Relaxed crystal structures

MnInCrS4 (Imma), relaxed in r2SCAN:
{"group": "Imma", "cell": {"a": 7.292, "b": 7.422, "c": 10.474}, "sites": [["Mn", "4e", 0, 0.25, 0.6264], ["In", "4a", 0, 0, 0], ["Cr", "4c", 0.25, 0.25, 0.25], ["S", "8h", 0, 0.0265, 0.2493], ["S", "8i", 0.2462, 0.25, 0.0189]]}

LiCrHfS4 (Imma), relaxed in r2SCAN:
{"group": "Imma", "cell": {"a": 7.257, "b": 7.385, "c": 10.22}, "sites": [["Li", "4e", 0, 0.25, 0.633], ["Hf", "4a", 0, 0, 0], ["Cr", "4c", 0.25, 0.25, 0.25], ["S", "8h", 0, 0.0285, 0.2472], ["S", "8i", 0.241, 0.25, 0.01]]}

ZnAlCrS4 (Imma), relaxed in r2SCAN:
{"group": "Imma", "cell": {"a": 7.079, "b": 7.067, "c": 10.011}, "sites": [["Zn", "4e", 0, 0.25, 0.6239], ["Al", "4a", 0, 0, 0], ["Cr", "4c", 0.25, 0.25, 0.25], ["S", "8h", 0, 0.0184, 0.2401], ["S", "8i", 0.2309, 0.25, 0.0094]]}

ZnAlCrSe4 (Imma), relaxed in r2SCAN:
{"group": "Imma", "cell": {"a": 7.47, "b": 7.461, "c": 10.57}, "sites": [["Zn", "4e", 0, 0.25, 0.6238], ["Al", "4a", 0, 0, 0], ["Cr", "4c", 0.25, 0.25, 0.25], ["Se", "8h", 0, 0.0183, 0.2409], ["Se", "8i", 0.232, 0.25, 0.0098]]}

ZnAlCrS4 (P4122), relaxed in r2SCAN:
{"group": "P4_122", "cell": {"a": 7.078, "c": 9.997}, "sites": [["Al", "4a", 0, 0.25, 0], ["Cr", "4b", 0.5, 0.2506, 0], ["Zn", "4c", 0.2504, 0.2504, 0.375], ["S", "8d", 0.9813, 0.2499, 0.2407], ["S", "8d", 0.5194, 0.2496, 0.2407]]}

ZnAlCrS4 (P3m1), relaxed in r2SCAN:
{"group": "P3m1", "cell": {"a": 3.67, "c": 11.705}, "sites": [["Cr", "1a", 0, 0, 0.5], ["Al", "1b", "1/3", "2/3", 0.8006], ["Zn", "1c", "2/3", "1/3", 0.1868], ["S", "1b", "1/3", "2/3", 0.61], ["S", "1c", "2/3", "1/3", 0.8735], ["S", "1c", "2/3", "1/3", 0.3991], ["S", "1b", "1/3", "2/3", 0.1251]]}
